Relaxed surfaces of Al2TeSe2 (I41md)

Miller indices refer to the conventional cell with roughly a = 7.4 Å, c = 11.0 Å. A slab's termination, or an adsorbate's site, needn't be the most stable one. Unless it was free, the lattice is the bulk crystal's, which may come from another functional.

A (110) slab (12 Al, 12 Se and 6 Te atoms), relaxed in r2SCAN+rVV10:
30
Lattice="7.4084 0 0 -0.2737 7.4034 0 0 0 29.6822" pbc="T T F"
Se 1.953 2.706 7.091
Al 2.216 4.872 7.71
Te 0.737 6.76 8.432
Se 4.152 4.826 9.135
Al 2.827 2.679 9.338
Se 4.663 1.156 9.656
Al 2.852 6.688 9.922
Te 0.97 2.94 11.123
Al 4.767 0.862 12.095
Se 6.292 6.654 12.223
Se 2.647 6.663 12.315
Al 1.052 0.786 12.47
Te 4.573 2.942 13.577
Al 6.553 6.511 14.659
Se 0.767 4.732 14.794
Se 0.904 1.03 14.888
Al 6.69 2.809 15.023
Te 4.437 6.643 16.105
Al 0.915 4.487 17.212
Se 2.784 2.961 17.367
Se 6.429 2.952 17.459
Al 4.63 4.564 17.588
Te 0.834 6.641 18.56
Al 2.989 2.987 19.761
Se 4.526 4.858 20.027
Al 2.69 6.381 20.345
Se 4.289 1.124 20.547
Te 0.874 3.058 21.25
Al 2.353 1.171 21.973
Se 1.816 6.407 22.591

A (110) slab (16 Al, 16 Se and 8 Te atoms), relaxed in r2SCAN+rVV10 with the first 14 atoms held:
40
Lattice="7.4084 0 0 -0.2737 7.4034 0 0 0 34.8231" pbc="T T F"
Al 6.342 6.587 14.693
Se 0.695 1.115 14.841
Se 0.558 4.816 14.841
Al 6.479 2.886 14.989
Te 4.209 6.653 16.126
Al 0.649 4.524 17.264
Se 2.479 2.966 17.412
Se 6.183 2.966 17.411
Al 4.353 4.524 17.559
Te 0.504 6.653 18.697
Al 2.775 2.886 19.834
Se 4.399 1.115 19.982
Se 4.263 4.816 19.982
Al 2.638 6.587 20.13
Se 1.755 2.737 7.07
Al 2.013 4.903 7.694
Te 0.531 6.79 8.411
Se 3.943 4.854 9.129
Al 2.616 2.707 9.32
Se 4.452 1.184 9.649
Al 2.64 6.717 9.91
Te 0.746 2.971 11.091
Al 4.54 0.898 12.091
Se 6.056 6.683 12.247
Se 2.418 6.699 12.302
Al 0.817 0.815 12.433
Te 4.356 2.995 13.551
Te 0.652 2.995 21.272
Al 4.521 0.815 22.39
Se 6.123 6.699 22.521
Se 2.352 6.683 22.576
Al 0.836 0.898 22.733
Te 4.451 2.971 23.733
Al 6.344 6.717 24.913
Se 0.748 1.184 25.174
Al 6.321 2.707 25.503
Se 0.239 4.854 25.694
Te 4.235 6.79 26.412
Al 5.717 4.903 27.129
Se 5.459 2.737 27.754
